Relaxed structures: Os3Hf on amorphous ZrO2

The learned potential PET-MAD made the oxide and the electrode by melting and quenching. DFT then relaxed the atoms toward forces of 0.1 eV/Å.

A periodic stack of oxide and electrode (Hf19O84Os56Zr42), relaxed in r2SCAN:
201
Lattice="10.5 0 0 0 10.5 0 0 0 26.4174" pbc="T T T"
Zr 3.494 2.619 0.119
O 6.691 5.35 0.064
Zr 1.134 5.986 0.199
Zr 9.392 9.349 0.783
Zr 10.053 2.455 0.925
O 8.014 7.696 0.86
Zr 6.789 1.128 0.994
O 0.298 7.736 1.103
O 3.478 0.572 1.246
O 5.345 2.792 1.228
O 0.505 4.275 1.162
O 5.05 8.154 1.233
O 0.248 0.479 1.364
O 8.079 2.901 1.511
O 4.813 5.587 1.82
Zr 6.722 4.466 1.914
O 7.687 9.953 1.851
O 2.81 2.947 2.078
O 2.132 6.074 2.135
O 2.593 8.826 2.089
Zr 1.926 0.225 2.51
Zr 7.122 8.106 2.605
Zr 3.881 7.223 2.69
O 7.603 6.018 2.918
O 5.906 1.018 2.986
Zr 1.471 4.184 3.118
Zr 0.831 7.601 3.12
O 0.192 2.594 3.242
O 9.166 8.003 3.3
Zr 4.436 2.574 3.378
O 5.921 3.893 3.729
O 0.702 9.607 3.736
O 0.21 5.672 3.763
O 5.477 7.635 3.852
O 8.697 0.758 4.06
O 2.996 0.934 4.105
O 2.582 7.405 4.339
O 2.946 3.839 4.525
Zr 8.887 6.135 4.54
Zr 6.728 0.69 4.787
O 8.612 4.168 4.757
O 7.445 9.152 4.753
Zr 9.583 9.576 5.024
Zr 9.65 2.291 5.123
O 5.067 1.983 5.317
O 0.034 7.672 5.428
O 7.201 6.276 5.742
O 7.643 2.114 5.948
Zr 6.726 3.991 5.87
Zr 6.015 8.01 5.875
O 5.313 10.005 5.915
Zr 3.606 0.558 5.96
O 10.273 0.59 6.058
O 0.625 3.422 6.195
Zr 2.008 7.609 6.281
O 4.78 4.536 6.388
O 4.148 7.522 6.621
Zr 2.844 3.951 6.652
O 2.264 9.636 6.731
O 1.708 5.744 7.079
O 3.047 1.961 7.317
Hf -0.001 4.588 7.753
Os 7.533 7.168 8.055
Os 5.145 4.413 8.373
Os 7.839 4.7 8.35
Hf 4.674 7.372 8.592
Hf 1.479 9.707 8.65
Os 1.486 6.871 9.098
Os 9.114 8.727 9.09
Hf 4.115 2.105 9.212
Hf 7.625 0.534 9.442
Os 1.361 1.797 9.445
Os 9.261 3.258 9.906
Os 6.705 3.217 10.129
Os 1.249 4.299 10.094
Os 3.575 5.474 10.059
Os 4.956 9.835 10.248
Os 6.28 5.793 10.314
Hf 9.447 6.272 10.293
Os 6.891 8.334 10.255
Os 10.076 0.348 10.508
Os 3.039 8.239 10.621
Os 0.461 8.582 10.985
Os 5.565 1.342 11.478
Os 3.096 3.085 11.497
Hf 2.469 0.363 11.603
Os 0.484 2.407 11.727
Os 8.23 1.68 11.77
Os 7.995 4.474 11.947
Os 1.707 6.209 11.863
Os 5.261 4.276 12.133
Os 4.274 6.641 12.288
Os 8.051 9.579 12.34
Os 7.203 6.987 12.441
Os 10.364 4.69 12.608
Hf 5.046 9.199 12.898
Os 2.197 8.32 13.167
Hf 9.789 7.719 13.29
Os 0.317 10.424 13.289
Os 3.142 4.709 13.789
Hf 4.44 1.959 13.876
Os 1.898 2.299 13.904
Os 6.851 3.237 13.917
Os 6.904 0.715 14.02
Hf 9.671 2.388 14.055
Os 5.671 5.773 14.286
Os 0.947 6.003 14.622
Os 2.702 10.306 14.606
Hf 8.465 5.181 14.695
Os 6.932 8.109 14.712
Hf 3.573 7.288 15.28
Hf 8.85 10.04 15.263
Os 0.773 8.707 15.527
Os 5.281 10.023 15.655
Os 0.8 1.026 15.906
Os 4.811 4.145 16.073
Os 6.027 2.006 16.31
Os 8.496 2.321 16.285
Hf 2.149 3.805 16.289
Os 3.492 1.444 16.421
Os 6.292 6.516 16.653
Hf 9.143 7.316 16.729
Os 10.203 4.769 16.865
Os 2.676 9.48 17.077
Os 1.635 6.572 17.163
Os 6.986 8.971 17.436
Os 9.722 0.25 17.705
Hf 7.567 4.483 17.786
Os 3.854 5.814 17.812
Os 4.658 8.162 17.872
Os 4.895 0.208 18.151
Os 10.319 2.679 18.17
Os 0.458 8.539 18.329
Hf 1.998 1.046 18.631
Hf 7.475 1.37 18.672
Os 8.53 9.04 19.23
O 6.812 3.335 19.367
O 8.231 5.486 19.605
Zr 10.491 5.741 19.584
O 4.63 5.233 19.709
Zr 6.485 6.896 19.771
O 5.639 0.806 20.029
O 3.35 2.284 20.099
O 10.359 3.48 20.068
O 1.1 7.442 20.152
O 1.834 5.096 20.453
Zr 5.083 3.368 20.58
Zr 3.207 6.761 20.584
O 1.612 0.664 20.673
O 8.174 1.711 20.692
O 7.148 8.576 20.687
Zr 0.782 9.328 20.915
Zr 8.409 3.757 21.003
Zr 3.814 0.183 21.095
Zr 1.784 3.229 21.116
O 2.935 8.889 21.203
Zr 7.202 0.067 21.354
O 5.158 7.123 21.379
O 9.299 9.693 21.374
O 6.555 4.529 21.7
O 9.755 5.221 21.896
O 3.631 3.999 21.969
O 5.73 2.18 22.345
O 5.412 9.951 22.431
O 2.985 6.589 22.712
O 3.153 0.999 22.854
O 0.614 8.496 22.916
O 8.621 3.118 22.976
O 1.305 3.417 23.16
Zr 5.559 7.909 23.211
O 7.694 0.173 23.397
O 7.649 7.871 23.413
Zr 9.223 9.204 23.39
Zr 6.286 4.006 23.658
Zr 3.017 4.667 23.783
O 10.29 0.541 23.875
Zr 9.905 4.702 23.866
Zr 5.2 1.041 24.011
O 7.851 5.224 24.126
O 4.97 5.572 24.095
Zr 2.185 7.877 24.083
O 4.008 8.828 24.208
Zr 1.733 0.955 24.395
Zr 8.658 1.709 24.446
O 4.352 3.077 24.503
O 1.359 5.853 24.471
O 6.728 2.298 24.895
O 3.644 0.875 25.304
O 5.937 7.563 25.255
O 9.264 8.697 25.341
O 1.83 9.634 25.28
O 9.725 3.166 25.384
Zr 7.918 6.885 25.409
O 9.768 5.953 25.614
O 5.771 0.041 26.044
O 1.556 2.163 26
O 3.132 4.699 26.042
O 2.938 7.33 26.048
Zr 4.798 6.177 26.244
O 8.676 0.856 26.376
Zr 3.846 9.477 26.403

A periodic stack of oxide and electrode (Hf19O84Os56Zr42), relaxed in r2SCAN:
201
Lattice="10.5 0 0 0 10.5 0 0 0 26.7574" pbc="T T T"
O 2.796 8.83 0.05
Zr 6.886 1.469 0.057
Zr 6.905 5.737 0.15
O 5.518 10.377 0.199
O 7.95 10.131 0.311
O 3.28 1.752 0.633
Zr 1.991 3.482 0.639
Zr 9.393 3.688 0.586
O 7.187 3.428 0.732
O 0.022 7.46 0.792
O 0.399 2.2 1.027
O 2.933 6.535 1.362
O 0.484 4.755 1.489
Zr 9.066 8.894 1.492
O 0.487 9.973 1.592
Zr 1.746 8.34 1.714
O 8.418 5.196 1.771
O 5.799 5.454 1.894
O 6.219 1.729 2.298
O 3.035 3.795 2.298
Zr 4.046 1.869 2.643
O 3.871 10.403 2.608
Zr 0.025 1.153 2.668
O 9.002 2.792 2.749
Zr 7.03 3.807 2.731
O 8.156 7.569 2.743
Zr 10.065 6.037 2.832
O 8.78 10.441 2.812
Zr 4.009 5.592 2.921
O 0.1 7.986 3.303
O 1.831 1.538 3.539
O 5.122 3.77 3.508
O 2.631 8.212 3.495
O 4.92 7.271 3.816
O 6.281 9.607 3.797
Zr 7.419 0.75 4.045
O 1.355 5.886 4.143
Zr 4.199 9.31 4.249
Zr 6.916 7.646 4.321
O 9.038 5.185 4.389
O 7.137 2.788 4.721
O 9.603 1.26 4.753
O 4.333 1.617 4.787
Zr 9.392 3.28 5.009
Zr 1.275 7.851 5.045
O 3.823 5.071 5.096
O 0.875 3.367 5.359
O 6.6 5.829 5.382
O 2.636 9.996 5.379
Zr 2.265 1.513 5.541
Zr 5.114 3.427 5.528
O 7.554 0.065 5.954
O 8.095 7.912 6
O 5.447 8.46 5.993
Zr 1.864 5.027 6.052
O 2.776 7.113 6.275
O 0.162 6.366 6.431
Zr 4.849 6.488 6.44
O 0.286 8.88 6.47
Zr 9.608 10.464 6.577
O 3.201 3.124 6.655
Zr 8.498 5.957 6.715
O 8.79 3.75 6.827
O 0.843 1.141 6.947
O 5.406 4.415 7.303
Hf 6.891 9.118 7.396
Hf 0.277 7.824 8.319
Os 2.811 6.53 8.381
Hf 3.784 3.835 8.613
Hf 8.501 3.333 8.81
Hf 1.193 0.88 8.93
Os 6.557 5.44 8.921
Os 9.029 10.04 9.049
Os 5.03 7.354 9.218
Os 9.222 5.822 9.487
Os 3.011 9.235 9.487
Os 3.981 1.194 9.635
Os 7.162 1.238 9.662
Os 7.804 7.87 9.696
Os 1.227 5.385 9.816
Os 5.602 9.705 9.772
Os 5.958 3.267 10.393
Os 1.724 3.007 10.576
Os 9.781 1.58 10.74
Os 0.355 9.467 10.737
Os 1.793 7.47 11.094
Os 9.862 4.101 11.252
Os 7.415 5.148 11.396
Hf 4.617 5.666 11.392
Os 7.94 9.916 11.401
Os 4.138 8.307 11.488
Hf 2.511 0.38 11.76
Os 5.529 0.845 11.836
Os 3.852 3.05 11.756
Hf 9.402 7.332 12.221
Os 6.602 7.757 12.346
Hf 7.781 2.502 12.433
Os 1.369 5.277 12.425
Os 9.956 0.263 12.97
Hf 0.92 2.671 13.325
Os 1.16 8.809 13.345
Os 3.028 7.111 13.538
Os 4.348 9.695 13.528
Os 3.403 4.501 13.723
Os 9.327 4.845 13.671
Os 6.57 5.183 13.791
Hf 7.266 10.005 14.025
Hf 4.725 1.826 14.237
Os 2.277 0.656 14.692
Os 7.956 7.158 14.691
Os 5.335 7.565 14.749
Os 9.796 8.847 14.95
Os 7.652 3.171 15.137
Hf 0.686 6.18 15.092
Os 9.405 1.18 15.159
Os 5.231 3.971 15.715
Os 0.031 3.515 15.788
Hf 2.448 8.825 15.81
Os 2.691 3.301 15.875
Os 3.672 6.083 15.913
Os 5.008 9.973 15.931
Os 8.496 5.175 16.296
Os 6.964 1.053 16.419
Os 7.284 8.854 16.541
Os 1.1 1.295 16.849
Os 6.313 6.231 16.775
Os 10.11 7.717 17.237
Os 9.296 10.24 17.2
Hf 3.966 1.486 17.357
Os 9.105 2.399 17.508
Os 2.07 6.914 17.731
Os 10.312 5.228 17.897
Hf 4.678 8.109 17.861
Hf 6.579 3.446 18.028
Os 3.831 4.457 17.96
Os 1.481 3.451 18.098
Os 1.186 9.414 18.265
Hf 8.018 6.46 18.862
Os 2.179 1.094 19.259
O 7.952 8.347 19.567
O 4.898 9.006 19.653
Hf 10.11 1.588 19.762
O 6.351 3.078 20.03
O 0.832 4.716 19.967
Zr 9.97 8.727 20.112
O 3.721 4.662 20.185
Zr 2.331 6.179 20.264
Zr 4.302 2.787 20.406
O 8.381 5.685 20.83
Zr 3.129 9.609 20.796
Zr 6.547 8.992 20.878
O 9.666 0.028 21.041
O 9.306 2.986 20.965
O 0.454 7.272 21.103
O 3.02 1.284 21.279
O 3.133 7.606 21.621
Zr 10.227 4.896 21.68
O 5.997 7.24 21.68
O 7.129 0.163 21.804
Zr 7.386 3.146 21.817
O 8.387 8.368 22.102
O 4.826 9.66 22.197
O 1.64 9.728 22.323
O 5.419 2.337 22.397
O 1.592 5.659 22.513
O 6.29 4.716 22.678
Zr 7.661 6.404 22.731
Zr 1.84 1.331 23.017
O 0.683 3.306 22.96
Zr 8.957 10.116 23.047
O 8.686 4.266 23.079
Zr 1.237 7.777 23.114
O 7.9 1.836 23.343
Zr 4.656 7.77 23.262
Zr 5.898 0.583 23.435
O 9.721 6.393 23.42
O 3.171 3.133 23.611
O 10.41 0.984 23.699
Zr 5.063 3.888 24.065
O 4.006 5.779 24.087
Zr 9.523 2.755 24.24
Zr 1.891 4.562 24.204
O 6.603 7.398 24.185
O 2.921 8.025 24.289
O 10.175 8.709 24.274
O 7.454 10.073 24.439
O 2.763 0.716 24.579
O 4.953 9.524 24.679
O 5.667 1.881 25.149
O 1.265 6.446 25.164
Zr 9.839 6.935 25.468
O 0.528 3.621 25.593
O 6.027 4.683 25.565
O 8.834 5.182 25.942
Zr 6.576 8.883 25.887
O 8.701 2.151 26.025
Zr 3.372 6.746 26.033
O 3.002 4.638 26.081
Zr 3.658 0.046 26.196
O 5.313 7.245 26.492
O 8.079 7.596 26.617

A periodic stack of oxide and electrode (Hf19O84Os56Zr42), relaxed in r2SCAN:
201
Lattice="10.5 0 0 0 10.5 0 0 0 26.4136" pbc="T T T"
O 5.172 2.308 0.112
Zr 3.84 4.013 0.095
Zr 7.657 9.456 0.108
Zr 7.187 2.125 0.209
O 5.596 5.263 0.237
O 9.1 3.424 0.312
O 0.455 0.885 0.605
O 1.505 8.013 0.742
O 5.755 10.289 0.703
O 2.87 10.22 0.851
O 2.65 5.499 1.035
O 9.515 8.907 1.137
O 8.275 0.662 1.17
O 7.925 5.821 1.534
O 0.967 3.241 1.733
Zr 5.848 6.624 1.664
O 4.356 7.992 1.865
O 7.039 8.335 1.942
Zr 2.345 1.527 1.981
O 7.052 3.085 2.017
O 10.41 5.726 2.173
O 3.661 3.526 2.283
Zr 9.798 0.141 2.388
Zr 9.139 3.982 2.458
Zr 9.116 7.359 2.466
Zr 2.333 8.415 2.549
O 4.248 1.101 2.564
Zr 5.294 9.735 2.639
Zr 1.948 4.777 2.927
O 1.359 10.396 2.889
Zr 5.429 2.646 3.2
O 9.534 1.97 3.252
O 0.292 8.141 3.396
O 5.629 5.844 3.465
O 6.433 0.768 3.65
O 2.438 6.68 3.563
O 3.606 9.477 3.833
O 8.818 9.605 3.825
O 8.06 4.468 4.047
O 2.072 1.993 4.208
O 0.159 4.219 4.207
O 8.503 7.038 4.534
O 6.141 8.668 4.498
O 2.792 4.643 4.918
Zr 0.149 2.264 4.991
O 5.125 3.051 5.076
Zr 6.354 6.673 5.054
Zr 7.326 10.147 5.059
Zr 2.352 10.496 5.07
O 0.271 0.217 5.309
Zr 10.229 8.609 5.335
Zr 9.243 5.214 5.501
O 1.827 8.592 5.632
Zr 2.603 6.549 5.725
O 0.286 6.602 5.88
O 4.617 7.115 6.078
Zr 3.338 3.167 6.291
O 9.143 3.172 6.323
O 8.581 9.225 6.444
O 3.248 0.96 6.565
O 7.247 0.991 6.592
O 1.259 2.701 6.649
O 7.273 5.468 6.586
Zr 6.91 2.897 7.128
O 4.931 2.878 7.624
Os 0.429 5.892 7.834
Hf 10.415 3.371 7.985
Hf 4.722 7.769 8.109
Os 2.823 5.38 8.25
Hf 8.265 10.376 8.173
Os 2.624 0.293 8.373
Hf 7.313 6.188 8.621
Os 0.358 10.239 9.088
Hf 1.849 7.761 9.343
Os 7.61 2.444 9.617
Hf 4.658 2.928 9.647
Os 9.544 8.199 9.722
Os 6.824 8.714 9.667
Os 4.383 9.938 9.702
Os 4.641 5.801 9.783
Os 9.585 5.715 9.868
Os 9.938 1.78 10.099
Os 2.163 1.711 10.362
Hf 1.571 4.571 10.451
Os 6.271 0.615 10.701
Os 7.018 4.538 10.667
Os 2.473 9.31 11.24
Os 7.775 6.967 11.639
Os 8.407 9.695 11.606
Os 0.351 0.005 11.825
Os 2.878 6.665 11.782
Hf 5.237 8.338 11.927
Os 9.616 4.617 12.108
Hf 0.057 7.502 12.175
Hf 8.493 1.966 12.344
Os 3.274 3.436 12.29
Os 5.099 5.275 12.28
Os 0.788 2.646 12.402
Os 5.679 2.707 12.366
Hf 3.499 0.679 12.729
Os 6.358 0.316 13.301
Os 7.403 4.475 13.28
Os 1.451 5.114 13.34
Os 7.949 8.613 13.761
Os 2.002 8.698 13.766
Os 6.365 6.675 14.093
Os 0.481 0.715 14.172
Os 9.151 6.271 14.164
Os 3.784 6.869 14.197
Os 2.236 2.618 14.586
Os 8.569 0.403 14.655
Os 7.059 2.439 14.749
Hf 9.871 3.477 14.91
Hf 4.509 4.223 14.92
Os 10.198 8.628 14.94
Hf 5.02 9.201 14.979
Os 4.695 1.464 15.173
Os 1.217 6.464 15.436
Os 2.442 0.155 15.642
Os 7.325 4.97 15.848
Os 7.854 7.523 16.328
Os 2.805 8.21 16.407
Os 2.058 4.374 16.491
Os 5.206 6.512 16.452
Os 9.675 5.792 16.725
Os 0.874 1.997 16.828
Os 10.061 10.196 16.762
Os 8.052 1.287 16.977
Os 6.019 3.211 17.078
Os 5.698 0.563 17.307
Os 8.931 3.52 17.413
Os 5.674 8.64 17.455
Os 4.013 4.529 17.812
Hf 3.31 1.855 18.016
Os 1.733 10.111 18.045
Os 7.921 9.514 18.101
Hf 10.453 7.937 18.152
Hf 6.965 5.629 18.65
Zr 3.326 7.037 18.711
Hf 0.52 4.462 18.898
Hf 10.043 1.423 19.039
O 1.442 6.438 19.383
O 5.077 5.152 19.683
O 2.609 9.293 19.719
Zr 5.703 3.124 19.849
Zr 4.716 9.822 19.808
O 3.931 1.361 20.018
O 7.427 4.151 20.095
O 0.394 2.86 20.24
O 4.56 7.768 20.173
O 10.242 8.188 20.246
O 9.922 5.313 20.448
O 7.258 6.812 20.635
Zr 8.155 8.872 20.586
Zr 1 9.756 20.92
O 6.32 9.765 21.096
Zr 0.806 6.558 21.377
Zr 5.25 6.419 21.497
O 9.481 10.479 21.576
O 4.721 2.999 21.746
O 1.421 1.004 21.786
Zr 8.334 5.211 21.851
O 3.237 5.933 21.884
Zr 3.409 1.466 22.118
O 1.7 8.286 22.192
O 3.932 9.989 22.157
Zr 0.371 2.883 22.315
O 8.942 3.381 22.443
O 6.295 4.83 22.396
O 9.557 6.997 22.379
O 0.868 4.891 22.636
O 7.038 1.339 22.751
O 5.097 7.811 22.918
O 2.301 2.864 23.128
O 7.818 9.124 23.215
Zr 5.897 9.977 23.152
Zr 5.974 3.057 23.432
Zr 8.77 0.558 23.503
Zr 2.804 4.8 23.475
Zr 3.241 8.396 23.613
O 4.677 1.336 23.849
O 7.99 5.87 23.908
Zr 9.114 7.634 24.238
O 10.298 1.881 24.253
O 4.398 4.049 24.497
O 2.828 6.585 24.613
O 2.374 10.039 24.658
O 0.632 7.901 24.754
O 4.798 9.359 24.791
O 7.178 3.486 25.043
O 7.235 0.539 25.124
O 9.459 9.74 25.061
O 1.671 4.323 25.367
O 9.803 5.977 25.711
Zr 7.862 5.297 25.82
O 7.603 7.57 25.766
Zr 4.151 0.492 25.863
Zr 1.26 6.311 26.024
Zr 0.928 9.585 25.957
Zr 0.5 2.734 26.06
O 2.665 2.184 26.366

A periodic stack of oxide and electrode (Hf19O84Os56Zr42), relaxed in r2SCAN:
201
Lattice="10.5 0 0 0 10.5 0 0 0 26.1026" pbc="T T T"
Zr 7.337 5.219 0.024
O 5.707 3.846 0.055
O 7.801 0.025 0.169
O 8.287 2.969 0.159
Zr 3.567 9.472 0.218
Zr 6.41 1.797 0.253
Zr 3.848 5.748 0.438
O 10.152 1.275 0.997
O 8.008 7.241 1.031
O 10.066 9.06 1.221
O 0.202 3.825 1.265
O 3.357 7.591 1.273
O 2.288 10.193 1.514
O 5.505 9.04 1.648
O 4.756 1.409 1.685
O 2.984 4.248 1.741
O 0.154 6.585 1.885
O 7.815 4.56 1.989
O 5.34 6.03 2.048
O 7.219 1.678 2.209
Zr 8.992 2.79 2.172
Zr 0.556 0.026 2.416
Zr 1.181 5.044 2.683
Zr 9.126 7.79 2.699
Zr 3.536 2.528 2.836
Zr 6.022 0.114 3.042
Zr 4.387 7.603 3.016
O 7.716 9.331 3.326
O 1.849 1.474 3.412
Zr 6.599 5.196 3.427
O 9.693 1.34 3.592
O 2.881 6.355 3.627
O 10.151 3.903 3.688
O 4.995 3.824 3.817
O 10.291 9.146 3.859
O 8.133 6.468 3.956
O 4.624 9.342 4.072
O 4.565 1.371 4.322
O 2.253 3.812 4.364
O 7.062 0.89 4.807
O 7.502 3.91 4.826
O 0.324 6.297 4.785
O 5.411 6.45 4.788
Zr 0.618 2.343 4.918
Zr 8.748 10.289 4.91
Zr 3.696 5.049 5.167
Zr 9.296 5.083 5.291
Zr 5.943 2.609 5.415
Zr 4.048 10.38 5.821
O 10.396 0.614 5.864
O 2.192 9.48 5.896
Zr 1.305 7.607 6.068
O 10.333 3.669 6.305
O 4.652 3.814 6.446
Zr 6.631 7.419 6.396
O 2.911 6.416 6.456
O 5.208 8.923 6.536
O 8.102 9.067 6.468
O 8.393 6.279 6.601
O 5.203 1.27 6.823
Hf 1.081 10.498 7.465
Os 0.545 2.938 8.064
Hf 4.822 2.366 8.503
Hf 3.081 6.371 8.503
Os 5.034 8.953 8.505
Hf 8.759 9.274 8.451
Hf 8.629 6.183 8.602
Os 0.688 7.779 8.713
Os 6.06 6.689 8.927
Os 6.803 4.155 9.032
Os 9.858 1.17 9.305
Os 2.515 1.257 9.31
Os 2.426 3.832 9.387
Os 9.055 3.567 9.627
Os 0.461 5.36 9.562
Os 2.899 8.922 9.56
Os 7.372 1.131 9.864
Os 4.622 4.79 10.255
Os 6.843 9.053 10.279
Os 0.642 9.856 10.294
Os 4.891 0.185 10.405
Os 9.766 7.498 10.991
Hf 4.462 7.336 11.157
Os 5.952 2.77 11.262
Hf 0.778 2.362 11.373
Hf 7.166 5.366 11.454
Os 2.14 5.311 11.567
Os 2.698 0.306 11.678
Os 3.308 2.994 11.651
Os 9.022 10.084 11.65
Os 8.577 2.271 11.881
Os 9.738 4.7 11.887
Os 1.637 8.219 12.228
Os 6.734 0.36 12.262
Os 7.436 8.002 12.444
Os 4.707 1.588 13.246
Os 4.808 4.426 13.194
Os 0.645 10.471 13.187
Hf 4.56 9.355 13.334
Os 3.2 6.759 13.518
Os 9.731 8.33 13.471
Os 0.541 6.066 13.565
Os 5.829 6.716 13.731
Os 2.303 1.711 13.908
Hf 7.136 3.288 13.945
Os 8.495 5.984 13.898
Os 2.29 4.22 14.02
Os 8.815 0.576 14.078
Hf 10.176 2.954 14.307
Os 6.395 0.895 15.058
Hf 1.762 8.665 15.083
Hf 7.479 8.618 15.188
Os 4.493 2.943 15.432
Os 3.714 0.203 15.605
Os 4.74 8.018 15.619
Os 0.672 0.803 15.776
Os 6.116 5.106 15.806
Os 9.941 7.333 15.92
Os 0.572 4.98 16.018
Os 8.568 4.511 16.065
Hf 3.442 5.617 16.11
Os 2.186 2.843 16.423
Os 8.633 0.271 16.671
Os 6.002 10.018 17.054
Hf 6.793 2.53 17.188
Os 0.153 9.391 17.334
Os 3.062 8.71 17.393
Hf 10.058 2.587 17.602
Os 1.353 6.947 17.626
Hf 5.89 7.059 17.764
Os 8.197 8.438 17.76
Hf 3.864 0.972 18.147
Os 4.197 3.588 18.07
Os 1.717 4.592 18.311
Hf 9.027 5.907 18.288
O 7.245 2.187 19.24
O 0.416 9.844 19.325
O 7.226 5.511 19.366
Zr 7.068 0.14 19.571
O 10.266 2.298 19.585
O 5.081 7.32 19.671
O 5.039 0.133 19.808
O 2.515 1.009 19.82
Zr 0.396 7.896 20.018
O 4.546 4.421 20.07
Zr 6.505 3.779 20.177
O 9.757 6.107 20.231
O 2.05 4.776 20.426
Zr 0.052 4.08 20.648
Zr 3.611 6.279 20.656
Zr 6.988 7.078 20.674
Zr 0.286 0.606 20.848
Zr 3.15 2.859 20.761
O 7.378 8.983 20.802
Zr 3.423 9.936 20.837
O 2.279 8.104 20.867
O 8.797 0.813 21.168
O 8.46 3.916 21.44
O 1.242 2.403 21.71
O 10.089 8.983 21.69
O 5.478 6.209 21.885
O 6.08 3.035 22.008
O 3.865 1.204 22.074
O 6.682 0.295 22.322
O 1.716 10.355 22.255
O 8.08 6.993 22.428
O 4.249 9.02 22.518
O 0.322 4.905 22.554
Zr 7.942 1.999 22.671
O 3.366 3.771 22.656
O 3.096 6.666 22.655
Zr 8.29 9.253 22.67
Zr 8.881 5.232 23.171
Zr 2.096 8.613 23.423
Zr 5.133 0.246 23.599
Zr 2.293 1.723 23.607
O 8.896 0.365 23.748
Zr 5.045 7.158 23.682
O 9.22 3.151 23.795
Zr 5.193 3.628 23.835
Zr 1.984 5.289 23.787
O 0.773 7.02 23.85
O 6.41 8.748 23.952
O 6.991 4.853 24.056
O 6.568 1.934 24.29
O 3.024 10.348 24.453
O 4.121 2.068 24.553
O 1.599 3.48 24.635
O 4.101 5.285 24.559
O 0.619 1.21 24.733
O 3.565 7.939 24.857
O 8.891 8.458 24.886
O 9.301 5.541 25.231
O 1.001 9.005 25.237
Zr 10.336 2.945 25.498
Zr 9.802 10.28 25.503
O 5.886 6.767 25.639
O 5.351 10.377 25.645
Zr 0.076 7.221 25.836
O 1.852 5.923 25.861
Zr 6.963 8.716 26
